Relaxed structures from a DFT study of these cases:
- atomic O on the stepped Ru(10-15) surface; 1.0 O atoms/nm²
- subsurface interstitial O under the stepped Ru(10-15) surface; 1.0 O atoms/nm²

They can include metastable forms, forms that only their symmetry keeps from distorting, and reference structures, such as a clean host or a free molecule. Many lattices were held, and may come from another functional. Learned potentials proposed many of the starting structures, and made any amorphous part.

A slab (1 O and 78 Ru atoms), relaxed in rev-vdW-DF2 with the first 21 atoms held:
79
Lattice="12.5576 0 0 -0.8766 8.0795 0 0 0 23.3" pbc="T T F"
Ru 1.042 0.113 5.5
Ru 0.75 2.806 5.5
Ru 0.458 5.499 5.5
Ru 6.737 2.093 5.634
Ru 6.444 4.787 5.634
Ru 6.152 7.48 5.634
Ru 11.262 1.222 6.303
Ru 10.97 3.915 6.303
Ru 10.678 6.608 6.303
Ru 4.691 0.509 6.437
Ru 4.399 3.202 6.437
Ru 4.107 5.895 6.437
Ru 8.925 2.331 7.106
Ru 8.632 5.024 7.106
Ru 8.34 7.717 7.106
Ru 2.354 1.618 7.24
Ru 2.061 4.311 7.24
Ru 1.769 7.004 7.24
Ru 6.879 0.746 7.909
Ru 6.587 3.439 7.909
Ru 6.295 6.133 7.909
Ru 0.293 0.03 7.947
Ru -0.291 5.417 7.947
Ru 0.001 2.723 7.95
Ru 4.537 1.853 8.662
Ru 4.245 4.55 8.662
Ru 3.953 7.241 8.662
Ru 10.531 1.144 8.794
Ru 10.237 3.837 8.793
Ru 9.946 6.529 8.793
Ru 2.5 0.271 9.496
Ru 2.204 2.964 9.489
Ru 1.915 5.657 9.496
Ru 8.193 2.252 9.615
Ru 7.901 4.945 9.616
Ru 7.609 7.639 9.614
Ru 0.147 1.378 10.251
Ru -0.145 4.071 10.252
Ru -0.441 6.763 10.25
Ru 6.144 0.669 10.436
Ru 5.844 3.36 10.419
Ru 5.561 6.049 10.436
Ru 10.373 2.49 11.09
Ru 10.081 5.181 11.091
Ru 9.786 7.876 11.091
Ru 3.801 1.766 11.236
Ru 3.508 4.475 11.236
Ru 3.208 7.16 11.235
Ru 8.339 0.903 11.905
Ru 8.046 3.598 11.91
Ru 7.755 6.296 11.906
Ru 1.747 0.187 12.012
Ru 1.459 2.883 12.017
Ru 1.163 5.578 12.013
Ru 6 2.008 12.714
Ru 5.706 4.714 12.714
Ru 5.43 7.401 12.687
Ru 11.99 1.303 12.815
Ru 11.692 3.996 12.815
Ru 11.402 6.694 12.814
Ru 3.627 3.118 13.473
Ru 3.93 0.433 13.561
Ru 9.63 2.405 13.647
Ru 9.333 5.105 13.649
Ru 3.348 5.806 13.561
Ru 9.058 7.797 13.636
Ru 1.57 1.533 14.228
Ru 1.268 4.227 14.227
Ru 0.977 6.916 14.237
Ru 7.346 3.521 14.338
Ru 7.566 0.822 14.37
Ru 6.984 6.206 14.37
Ru 11.877 2.655 14.963
Ru 11.579 5.348 14.961
Ru 11.296 8.045 14.964
Ru 4.743 7.326 15.105
Ru 5.331 1.876 15.18
Ru 5.025 4.696 15.18
O 4.949 3.261 16.41

A slab (1 O and 78 Ru atoms), relaxed in rev-vdW-DF2 with the first 21 atoms held:
79
Lattice="12.5576 0 0 -0.8766 8.0795 0 0 0 23.3" pbc="T T F"
Ru 1.042 0.113 5.5
Ru 0.75 2.806 5.5
Ru 0.458 5.499 5.5
Ru 6.737 2.093 5.634
Ru 6.444 4.787 5.634
Ru 6.152 7.48 5.634
Ru 11.262 1.222 6.303
Ru 10.97 3.915 6.303
Ru 10.678 6.608 6.303
Ru 4.691 0.509 6.437
Ru 4.399 3.202 6.437
Ru 4.107 5.895 6.437
Ru 8.925 2.331 7.106
Ru 8.632 5.024 7.106
Ru 8.34 7.717 7.106
Ru 2.354 1.618 7.24
Ru 2.061 4.311 7.24
Ru 1.769 7.004 7.24
Ru 6.879 0.746 7.909
Ru 6.587 3.439 7.909
Ru 6.295 6.133 7.909
Ru 0 2.724 7.947
Ru 0.294 0.028 7.953
Ru -0.292 5.419 7.953
Ru 4.535 1.852 8.658
Ru 4.243 4.548 8.661
Ru 3.952 7.241 8.662
Ru 10.524 1.144 8.794
Ru 10.232 3.836 8.795
Ru 9.939 6.53 8.782
Ru 2.492 0.27 9.498
Ru 2.203 2.964 9.492
Ru 1.908 5.656 9.498
Ru 8.195 2.252 9.616
Ru 7.905 4.943 9.615
Ru 7.612 7.641 9.616
Ru 0.146 1.373 10.235
Ru -0.148 4.074 10.236
Ru -0.443 6.763 10.257
Ru 6.144 0.666 10.428
Ru 5.848 3.357 10.426
Ru 5.555 6.052 10.424
Ru 10.379 2.489 11.099
Ru 10.085 5.185 11.095
Ru 9.794 7.872 11.096
Ru 3.802 1.772 11.229
Ru 3.509 4.469 11.231
Ru 3.21 7.159 11.227
Ru 8.345 0.899 11.904
Ru 8.05 3.603 11.902
Ru 7.744 6.29 11.881
Ru 1.753 0.175 12.039
Ru 1.463 2.881 12.011
Ru 1.167 5.589 12.038
Ru 6.017 2.016 12.692
Ru 5.726 4.708 12.69
Ru 5.426 7.4 12.694
Ru 11.984 1.308 12.817
Ru 11.693 3.99 12.818
Ru 11.396 6.688 12.814
Ru 3.916 0.418 13.537
Ru 3.635 3.116 13.528
Ru 3.328 5.817 13.539
Ru 9.632 2.408 13.634
Ru 9.344 5.094 13.655
Ru 9.048 7.8 13.659
Ru 1.604 1.583 14.209
Ru 1.323 4.181 14.208
Ru 1.062 6.926 14.282
Ru 7.561 0.817 14.362
Ru 7.269 3.513 14.361
Ru 6.977 6.207 14.364
Ru 12.058 0.041 15.015
Ru 11.914 2.658 14.973
Ru 11.495 5.243 15.016
Ru 5.328 1.939 15.113
Ru 5.032 4.632 15.107
Ru 4.741 7.324 15.113
O -0.173 6.797 15.875

A slab (1 O and 78 Ru atoms), relaxed in rev-vdW-DF2 with the first 21 atoms held:
79
Lattice="12.5576 0 0 -0.8766 8.0795 0 0 0 23.3" pbc="T T F"
Ru 1.042 0.113 5.5
Ru 0.75 2.806 5.5
Ru 0.458 5.499 5.5
Ru 6.737 2.093 5.634
Ru 6.444 4.787 5.634
Ru 6.152 7.48 5.634
Ru 11.262 1.222 6.303
Ru 10.97 3.915 6.303
Ru 10.678 6.608 6.303
Ru 4.691 0.509 6.437
Ru 4.399 3.202 6.437
Ru 4.107 5.895 6.437
Ru 8.925 2.331 7.106
Ru 8.632 5.024 7.106
Ru 8.34 7.717 7.106
Ru 2.354 1.618 7.24
Ru 2.061 4.311 7.24
Ru 1.769 7.004 7.24
Ru 6.879 0.746 7.909
Ru 6.587 3.439 7.909
Ru 6.295 6.133 7.909
Ru 0 2.723 7.947
Ru 0.293 0.03 7.953
Ru -0.291 5.417 7.953
Ru 4.537 1.854 8.662
Ru 4.244 4.548 8.66
Ru 3.951 7.24 8.66
Ru 10.531 1.141 8.789
Ru 10.237 3.839 8.79
Ru 9.944 6.529 8.795
Ru 2.495 0.271 9.495
Ru 2.2 2.963 9.493
Ru 1.911 5.655 9.495
Ru 8.192 2.252 9.618
Ru 7.902 4.947 9.615
Ru 7.611 7.636 9.615
Ru 0.146 1.377 10.253
Ru -0.147 4.07 10.252
Ru -0.436 6.763 10.258
Ru 6.144 0.665 10.428
Ru 5.851 3.36 10.426
Ru 5.563 6.053 10.429
Ru 10.357 2.487 11.073
Ru 10.086 5.182 11.099
Ru 9.795 7.877 11.098
Ru 3.797 1.773 11.231
Ru 3.505 4.465 11.23
Ru 3.21 7.159 11.227
Ru 8.339 0.903 11.904
Ru 8.045 3.598 11.904
Ru 7.757 6.292 11.914
Ru 1.751 0.195 12.024
Ru 1.466 2.883 12.033
Ru 1.168 5.568 12.023
Ru 6.01 2.017 12.695
Ru 5.717 4.706 12.696
Ru 5.421 7.4 12.698
Ru 11.969 1.312 12.808
Ru 11.678 3.984 12.809
Ru 11.401 6.688 12.826
Ru 3.924 0.429 13.532
Ru 3.648 3.118 13.527
Ru 3.344 5.804 13.532
Ru 9.637 2.409 13.634
Ru 9.352 5.093 13.62
Ru 9.057 7.807 13.62
Ru 1.535 1.527 14.243
Ru 1.244 4.221 14.242
Ru 1.038 6.922 14.201
Ru 7.56 0.819 14.361
Ru 7.268 3.512 14.363
Ru 6.974 6.208 14.367
Ru 11.872 2.653 14.962
Ru 5.331 1.938 15.115
Ru 5.039 4.633 15.116
Ru 11.604 5.363 15.075
Ru 4.742 7.324 15.118
Ru 11.312 8.023 15.074
O 11.288 6.675 16.425

A slab (1 O and 78 Ru atoms), relaxed in rev-vdW-DF2 with the first 21 atoms held:
79
Lattice="12.5576 0 0 -0.8766 8.0795 0 0 0 23.3" pbc="T T F"
Ru 1.042 0.113 5.5
Ru 0.75 2.806 5.5
Ru 0.458 5.499 5.5
Ru 6.737 2.093 5.634
Ru 6.444 4.787 5.634
Ru 6.152 7.48 5.634
Ru 11.262 1.222 6.303
Ru 10.97 3.915 6.303
Ru 10.678 6.608 6.303
Ru 4.691 0.509 6.437
Ru 4.399 3.202 6.437
Ru 4.107 5.895 6.437
Ru 8.925 2.331 7.106
Ru 8.632 5.024 7.106
Ru 8.34 7.717 7.106
Ru 2.354 1.618 7.24
Ru 2.061 4.311 7.24
Ru 1.769 7.004 7.24
Ru 6.879 0.746 7.909
Ru 6.587 3.439 7.909
Ru 6.295 6.133 7.909
Ru 0.291 0.034 7.954
Ru -0.002 2.723 7.95
Ru -0.293 5.412 7.954
Ru 4.534 1.854 8.658
Ru 4.242 4.546 8.659
Ru 3.95 7.24 8.659
Ru 10.528 1.14 8.79
Ru 10.235 3.839 8.789
Ru 9.946 6.53 8.798
Ru 2.492 0.27 9.493
Ru 2.198 2.962 9.494
Ru 1.906 5.656 9.492
Ru 8.186 2.251 9.616
Ru 7.899 4.946 9.608
Ru 7.609 7.635 9.607
Ru -0.444 6.761 10.246
Ru 0.141 1.376 10.275
Ru -0.15 4.069 10.274
Ru 6.146 0.664 10.424
Ru 5.856 3.361 10.426
Ru 5.558 6.051 10.422
Ru 10.363 2.487 11.068
Ru 10.084 5.185 11.095
Ru 9.793 7.869 11.095
Ru 3.791 1.772 11.22
Ru 3.496 4.463 11.221
Ru 3.221 7.16 11.222
Ru 8.338 0.897 11.904
Ru 8.043 3.603 11.906
Ru 7.75 6.289 11.897
Ru 1.753 0.185 12.019
Ru 1.476 2.881 12.026
Ru 1.168 5.573 12.018
Ru 6.007 2.009 12.689
Ru 5.709 4.71 12.69
Ru 5.429 7.396 12.684
Ru 11.981 1.258 12.835
Ru 11.681 4.033 12.837
Ru 11.395 6.687 12.85
Ru 3.933 0.427 13.52
Ru 3.662 3.118 13.518
Ru 3.349 5.805 13.519
Ru 9.34 5.135 13.632
Ru 9.054 7.758 13.635
Ru 9.501 2.393 13.65
Ru 1.009 6.916 14.219
Ru 1.663 1.512 14.255
O 11.387 2.597 14.267
Ru 1.365 4.255 14.254
Ru 7.549 0.813 14.361
Ru 7.258 3.513 14.363
Ru 6.952 6.202 14.367
Ru 11.684 5.401 15.048
Ru 11.4 7.998 15.048
Ru 5.324 1.936 15.115
Ru 5.028 4.631 15.12
Ru 4.732 7.318 15.112
Ru 0.053 2.727 15.721

A slab (1 O and 78 Ru atoms), relaxed in rev-vdW-DF2 with the first 21 atoms held:
79
Lattice="12.5576 0 0 -0.8766 8.0795 0 0 0 23.3" pbc="T T F"
Ru 1.042 0.113 5.5
Ru 0.75 2.806 5.5
Ru 0.458 5.499 5.5
Ru 6.737 2.093 5.634
Ru 6.444 4.787 5.634
Ru 6.152 7.48 5.634
Ru 11.262 1.222 6.303
Ru 10.97 3.915 6.303
Ru 10.678 6.608 6.303
Ru 4.691 0.509 6.437
Ru 4.399 3.202 6.437
Ru 4.107 5.895 6.437
Ru 8.925 2.331 7.106
Ru 8.632 5.024 7.106
Ru 8.34 7.717 7.106
Ru 2.354 1.618 7.24
Ru 2.061 4.311 7.24
Ru 1.769 7.004 7.24
Ru 6.879 0.746 7.909
Ru 6.587 3.439 7.909
Ru 6.295 6.133 7.909
Ru 0.294 0.027 7.946
Ru 0.002 2.726 7.946
Ru -0.292 5.417 7.948
Ru 4.537 1.855 8.663
Ru 4.245 4.548 8.658
Ru 3.954 7.238 8.663
Ru 10.521 1.143 8.774
Ru 10.23 3.841 8.785
Ru 9.939 6.523 8.786
Ru 2.495 0.267 9.493
Ru 2.201 2.965 9.491
Ru 1.913 5.656 9.492
Ru 8.184 2.257 9.63
Ru 7.89 4.944 9.627
Ru 7.6 7.63 9.63
Ru 0.148 1.378 10.234
Ru -0.147 4.071 10.253
Ru -0.439 6.762 10.253
Ru 6.131 0.666 10.423
Ru 5.848 3.358 10.43
Ru 5.558 6.049 10.432
Ru 10.372 2.511 11.011
Ru 9.792 7.853 11.008
Ru 10.084 5.181 11.093
Ru 3.794 1.771 11.22
Ru 3.503 4.467 11.224
Ru 3.213 7.155 11.224
Ru 8.36 0.906 11.87
Ru 8.059 3.576 11.939
Ru 7.763 6.313 11.937
Ru 1.739 0.187 12.016
Ru 1.449 2.88 12.017
Ru 1.147 5.573 12.018
Ru 6.009 2.011 12.707
Ru 5.7 4.703 12.719
Ru 5.427 7.398 12.705
Ru 12.019 1.303 12.805
Ru 11.675 3.994 12.838
Ru 11.383 6.685 12.837
O 9.999 1.071 13.155
Ru 3.909 0.423 13.517
Ru 3.623 3.108 13.514
Ru 3.326 5.806 13.515
Ru 9.366 5.103 13.609
Ru 1.568 1.529 14.222
Ru 9.547 2.675 14.186
Ru 1.28 4.225 14.234
Ru 0.989 6.918 14.235
Ru 9.025 7.504 14.207
Ru 7.5 0.806 14.434
Ru 7.191 3.492 14.424
Ru 6.892 6.2 14.429
Ru 11.921 2.677 15.019
Ru 11.605 5.347 15.001
Ru 11.338 8.021 15.022
Ru 5.283 1.933 15.119
Ru 4.96 4.618 15.131
Ru 4.691 7.31 15.115

A slab (1 O and 78 Ru atoms), relaxed in rev-vdW-DF2 with the first 21 atoms held:
79
Lattice="12.5576 0 0 -0.8766 8.0795 0 0 0 23.3" pbc="T T F"
Ru 1.042 0.113 5.5
Ru 0.75 2.806 5.5
Ru 0.458 5.499 5.5
Ru 6.737 2.093 5.634
Ru 6.444 4.787 5.634
Ru 6.152 7.48 5.634
Ru 11.262 1.222 6.303
Ru 10.97 3.915 6.303
Ru 10.678 6.608 6.303
Ru 4.691 0.509 6.437
Ru 4.399 3.202 6.437
Ru 4.107 5.895 6.437
Ru 8.925 2.331 7.106
Ru 8.632 5.024 7.106
Ru 8.34 7.717 7.106
Ru 2.354 1.618 7.24
Ru 2.061 4.311 7.24
Ru 1.769 7.004 7.24
Ru 6.879 0.746 7.909
Ru 6.587 3.439 7.909
Ru 6.295 6.133 7.909
Ru 0.295 0.029 7.949
Ru -0.289 5.419 7.95
Ru -0.001 2.723 7.954
Ru 4.536 1.856 8.663
Ru 4.244 4.546 8.663
Ru 3.95 7.24 8.659
Ru 10.531 1.146 8.793
Ru 10.241 3.836 8.793
Ru 9.948 6.529 8.79
Ru 2.501 0.271 9.502
Ru 2.199 2.963 9.481
Ru 1.917 5.657 9.502
Ru 8.193 2.251 9.609
Ru 7.899 4.946 9.608
Ru 7.606 7.638 9.609
Ru 0.152 1.379 10.252
Ru -0.141 4.07 10.252
Ru -0.434 6.766 10.264
Ru 6.146 0.666 10.428
Ru 5.851 3.359 10.435
Ru 5.562 6.054 10.428
Ru 10.371 2.49 11.085
Ru 10.077 5.178 11.075
Ru 9.784 7.878 11.079
Ru 3.797 1.777 11.242
Ru 3.505 4.463 11.242
Ru 3.215 7.16 11.242
Ru 8.345 0.907 11.893
Ru 8.058 3.599 11.888
Ru 7.763 6.289 11.893
Ru 1.743 0.186 12.017
Ru 1.472 2.885 12.021
Ru 1.158 5.577 12.016
Ru 5.996 2.004 12.705
Ru 5.702 4.717 12.705
Ru 5.447 7.404 12.697
Ru 11.98 1.302 12.812
Ru 11.687 3.998 12.814
Ru 11.376 6.687 12.8
Ru 3.651 3.12 13.536
Ru 3.932 0.435 13.568
Ru 9.633 2.414 13.634
Ru 9.351 5.096 13.634
Ru 3.347 5.806 13.568
Ru 9.053 7.795 13.642
Ru 1.542 1.569 14.233
Ru 1.259 4.184 14.233
Ru 7.283 3.517 14.341
Ru 0.958 6.918 14.295
Ru 7.581 0.822 14.36
Ru 6.995 6.212 14.358
Ru 11.861 2.653 14.967
Ru 11.584 5.345 14.957
Ru 11.289 8.043 14.953
Ru 5.382 1.988 15.144
Ru 5.096 4.601 15.144
Ru 4.836 7.336 15.147
O 2.786 7.114 15.203

A slab (1 O and 78 Ru atoms), relaxed in rev-vdW-DF2 with the first 21 atoms held:
79
Lattice="12.5576 0 0 -0.8766 8.0795 0 0 0 23.3" pbc="T T F"
Ru 1.042 0.113 5.5
Ru 0.75 2.806 5.5
Ru 0.458 5.499 5.5
Ru 6.737 2.093 5.634
Ru 6.444 4.787 5.634
Ru 6.152 7.48 5.634
Ru 11.262 1.222 6.303
Ru 10.97 3.915 6.303
Ru 10.678 6.608 6.303
Ru 4.691 0.509 6.437
Ru 4.399 3.202 6.437
Ru 4.107 5.895 6.437
Ru 8.925 2.331 7.106
Ru 8.632 5.024 7.106
Ru 8.34 7.717 7.106
Ru 2.354 1.618 7.24
Ru 2.061 4.311 7.24
Ru 1.769 7.004 7.24
Ru 6.879 0.746 7.909
Ru 6.587 3.439 7.909
Ru 6.295 6.133 7.909
Ru 0.292 0.032 7.962
Ru 0.011 2.725 7.951
Ru -0.294 5.415 7.96
Ru 4.54 1.854 8.667
Ru 4.223 4.53 8.658
Ru 3.927 7.254 8.659
Ru 10.55 1.139 8.814
Ru 10.257 3.844 8.814
Ru 9.957 6.53 8.823
Ru 2.488 0.271 9.505
Ru 2.198 2.96 9.506
Ru 7.966 4.828 9.527
Ru 1.899 5.656 9.499
Ru 7.646 7.766 9.527
Ru 8.18 2.251 9.646
Ru 0.147 1.378 10.273
Ru -0.14 4.07 10.275
Ru -0.437 6.764 10.286
Ru 5.354 6.03 10.417
Ru 6.151 0.662 10.452
Ru 5.86 3.363 10.452
O 7.266 6.238 10.636
Ru 10.37 2.489 11.134
Ru 3.802 1.773 11.238
Ru 3.505 4.457 11.245
Ru 10.092 5.18 11.17
Ru 3.21 7.17 11.243
Ru 9.798 7.88 11.168
Ru 1.748 0.193 12.037
Ru 8.368 0.923 11.96
Ru 1.462 2.876 12.035
Ru 8.078 3.587 11.959
Ru 1.17 5.576 12.04
Ru 7.972 6.315 12.398
Ru 6.02 2.016 12.727
Ru 5.738 4.723 12.778
Ru 5.447 7.388 12.778
Ru 12.007 1.306 12.863
Ru 11.718 3.996 12.862
Ru 11.425 6.69 12.877
Ru 3.934 0.429 13.532
Ru 3.645 3.114 13.528
Ru 3.359 5.811 13.548
Ru 9.667 2.412 13.694
Ru 9.426 5.004 13.889
Ru 9.112 7.908 13.884
Ru 1.61 1.54 14.257
Ru 1.318 4.219 14.257
Ru 1.04 6.927 14.257
Ru 7.559 0.828 14.431
Ru 7.271 3.505 14.431
Ru 6.891 6.194 14.589
Ru 11.905 2.657 15.016
Ru 11.663 5.356 15.031
Ru 11.368 8.043 15.033
Ru 5.302 1.936 15.134
Ru 4.993 4.602 15.18
Ru 4.694 7.346 15.18

A slab (1 O and 78 Ru atoms), relaxed in rev-vdW-DF2 with the first 21 atoms held:
79
Lattice="12.5576 0 0 -0.8766 8.0795 0 0 0 23.3" pbc="T T F"
Ru 1.042 0.113 5.5
Ru 0.75 2.806 5.5
Ru 0.458 5.499 5.5
Ru 6.737 2.093 5.634
Ru 6.444 4.787 5.634
Ru 6.152 7.48 5.634
Ru 11.262 1.222 6.303
Ru 10.97 3.915 6.303
Ru 10.678 6.608 6.303
Ru 4.691 0.509 6.437
Ru 4.399 3.202 6.437
Ru 4.107 5.895 6.437
Ru 8.925 2.331 7.106
Ru 8.632 5.024 7.106
Ru 8.34 7.717 7.106
Ru 2.354 1.618 7.24
Ru 2.061 4.311 7.24
Ru 1.769 7.004 7.24
Ru 6.879 0.746 7.909
Ru 6.587 3.439 7.909
Ru 6.295 6.133 7.909
Ru 0.299 0.031 7.96
Ru 0.009 2.725 7.962
Ru -0.283 5.419 7.958
Ru 4.447 1.845 8.441
Ru 4.246 4.558 8.669
Ru 3.955 7.231 8.668
Ru 10.535 1.141 8.806
Ru 10.24 3.84 8.804
Ru 9.973 6.531 8.801
Ru 2.494 0.276 9.521
Ru 2.2 2.957 9.523
Ru 1.926 5.658 9.519
Ru 8.213 2.253 9.634
Ru 7.935 4.948 9.618
Ru 7.643 7.644 9.62
O 5.049 1.911 10.229
Ru 0.16 1.378 10.276
Ru -0.137 4.073 10.283
Ru -0.421 6.764 10.287
Ru 5.53 6.049 10.475
Ru 6.327 0.519 10.55
Ru 5.999 3.544 10.551
Ru 10.385 2.492 11.122
Ru 10.096 5.188 11.108
Ru 9.805 7.871 11.113
Ru 3.508 4.466 11.292
Ru 3.217 7.16 11.292
Ru 3.652 1.759 11.519
Ru 8.403 0.906 11.959
Ru 8.11 3.61 11.96
Ru 7.769 6.295 11.954
Ru 1.741 0.174 12.069
Ru 1.442 2.896 12.07
Ru 1.177 5.575 12.056
Ru 6.039 2.019 12.775
Ru 5.721 4.737 12.797
Ru 5.435 7.374 12.796
Ru 11.98 1.302 12.861
Ru 11.68 4.005 12.865
Ru 11.391 6.677 12.863
Ru 3.366 5.815 13.627
Ru 3.914 0.396 13.673
Ru 9.644 2.408 13.712
Ru 3.617 3.149 13.673
Ru 9.35 5.113 13.686
Ru 9.065 7.788 13.686
Ru 1.547 1.529 14.303
Ru 1.258 4.234 14.286
Ru 0.966 6.906 14.286
Ru 7.595 0.829 14.42
Ru 7.303 3.515 14.42
Ru 7.02 6.212 14.435
Ru 11.876 2.659 15.014
Ru 11.583 5.346 15.026
Ru 11.288 8.036 15.014
Ru 5.356 1.943 15.186
Ru 5.081 4.638 15.218
Ru 4.785 7.335 15.216

A slab (1 O and 78 Ru atoms), relaxed in rev-vdW-DF2 with the first 21 atoms held:
79
Lattice="12.5576 0 0 -0.8766 8.0795 0 0 0 23.3" pbc="T T F"
Ru 1.042 0.113 5.5
Ru 0.75 2.806 5.5
Ru 0.458 5.499 5.5
Ru 6.737 2.093 5.634
Ru 6.444 4.787 5.634
Ru 6.152 7.48 5.634
Ru 11.262 1.222 6.303
Ru 10.97 3.915 6.303
Ru 10.678 6.608 6.303
Ru 4.691 0.509 6.437
Ru 4.399 3.202 6.437
Ru 4.107 5.895 6.437
Ru 8.925 2.331 7.106
Ru 8.632 5.024 7.106
Ru 8.34 7.717 7.106
Ru 2.354 1.618 7.24
Ru 2.061 4.311 7.24
Ru 1.769 7.004 7.24
Ru 6.879 0.746 7.909
Ru 6.587 3.439 7.909
Ru 6.295 6.133 7.909
Ru 0.003 2.725 7.95
Ru 0.294 0.03 7.955
Ru -0.291 5.416 7.951
Ru 4.524 1.863 8.668
Ru 4.236 4.538 8.668
Ru 3.933 7.238 8.658
Ru 10.531 1.139 8.799
Ru 10.246 3.837 8.796
Ru 9.946 6.534 8.799
Ru 2.483 0.272 9.497
Ru 2.201 2.961 9.502
Ru 1.9 5.656 9.497
Ru 8.193 2.271 9.607
Ru 7.905 4.928 9.606
Ru 7.658 7.645 9.552
Ru 0.143 1.385 10.266
Ru -0.123 4.073 10.255
Ru -0.438 6.757 10.27
Ru 6.066 0.728 10.401
Ru 5.846 3.359 10.434
Ru 5.496 5.975 10.402
Ru 10.387 2.5 11.108
Ru 10.096 5.174 11.107
Ru 9.825 7.881 11.11
Ru 3.788 1.766 11.239
Ru 3.493 4.471 11.24
Ru 3.156 7.155 11.234
O 6.59 7.529 11.427
Ru 8.049 3.6 11.908
Ru 1.738 0.196 12.035
Ru 8.472 1.075 11.982
Ru 1.447 2.881 12.037
Ru 1.161 5.566 12.037
Ru 7.92 6.155 11.982
Ru 5.997 2.034 12.733
Ru 5.708 4.689 12.733
Ru 11.976 1.301 12.849
Ru 11.701 3.999 12.842
Ru 11.396 6.688 12.849
Ru 5.223 7.381 12.854
Ru 3.616 3.118 13.548
Ru 3.904 0.416 13.559
Ru 3.322 5.817 13.557
Ru 9.628 2.438 13.745
Ru 9.346 5.074 13.74
Ru 9.048 7.796 13.717
Ru 1.548 1.537 14.264
Ru 1.261 4.209 14.27
Ru 0.974 6.923 14.258
Ru 7.549 0.826 14.411
Ru 7.261 3.512 14.413
Ru 6.965 6.2 14.412
Ru 11.874 2.649 15.001
Ru 11.593 5.356 15.001
Ru 11.304 8.038 14.997
Ru 5.304 1.95 15.144
Ru 5.016 4.615 15.146
Ru 4.773 7.328 15.228

A slab (1 O and 78 Ru atoms), relaxed in rev-vdW-DF2 with the first 21 atoms held:
79
Lattice="12.5576 0 0 -0.8766 8.0795 0 0 0 23.3" pbc="T T F"
Ru 1.042 0.113 5.5
Ru 0.75 2.806 5.5
Ru 0.458 5.499 5.5
Ru 6.737 2.093 5.634
Ru 6.444 4.787 5.634
Ru 6.152 7.48 5.634
Ru 11.262 1.222 6.303
Ru 10.97 3.915 6.303
Ru 10.678 6.608 6.303
Ru 4.691 0.509 6.437
Ru 4.399 3.202 6.437
Ru 4.107 5.895 6.437
Ru 8.925 2.331 7.106
Ru 8.632 5.024 7.106
Ru 8.34 7.717 7.106
Ru 2.354 1.618 7.24
Ru 2.061 4.311 7.24
Ru 1.769 7.004 7.24
Ru 6.879 0.746 7.909
Ru 6.587 3.439 7.909
Ru 6.295 6.133 7.909
Ru 0.296 0.081 7.897
Ru -0.279 5.369 7.896
Ru 0.004 2.724 7.957
Ru 4.54 1.858 8.675
Ru 4.25 4.545 8.674
Ru 3.954 7.24 8.672
Ru 10.538 1.148 8.809
Ru 10.249 3.831 8.809
Ru 9.872 6.521 8.759
Ru 2.499 0.272 9.501
Ru 2.218 2.964 9.52
Ru 1.915 5.654 9.501
Ru 8.204 2.252 9.626
Ru 7.903 4.942 9.624
Ru 7.612 7.64 9.623
Ru -0.546 6.752 9.948
Ru 0.164 1.383 10.275
Ru -0.127 4.067 10.276
Ru 6.152 0.67 10.445
Ru 5.882 3.358 10.437
Ru 5.573 6.051 10.447
Ru 10.399 2.49 11.118
Ru 10.089 5.186 11.094
Ru 9.797 7.869 11.096
Ru 3.828 1.771 11.255
Ru 3.535 4.473 11.253
Ru 3.23 7.159 11.262
O 0.039 6.814 11.739
Ru 8.36 0.901 11.922
Ru 8.072 3.6 11.923
Ru 7.78 6.292 11.927
Ru 1.457 2.881 12.059
Ru 1.884 0.338 12.179
Ru 1.331 5.457 12.179
Ru 6.036 2.02 12.717
Ru 5.744 4.702 12.72
Ru 5.442 7.402 12.734
Ru 12.009 1.29 12.895
Ru 11.716 4.01 12.895
Ru 11.269 6.672 13.126
Ru 3.999 0.429 13.592
Ru 3.675 3.122 13.58
Ru 3.418 5.817 13.592
Ru 9.654 2.407 13.653
Ru 9.346 5.072 13.662
Ru 9.045 7.819 13.662
Ru 1.592 1.556 14.347
Ru 1.31 4.202 14.346
Ru 7.578 0.826 14.394
Ru 7.289 3.509 14.394
Ru 6.998 6.205 14.391
Ru 1.057 6.927 14.385
Ru 12.251 0.024 15.128
Ru 11.885 2.653 15.05
Ru 11.681 5.295 15.128
Ru 5.37 1.948 15.155
Ru 5.084 4.626 15.161
Ru 4.802 7.328 15.182
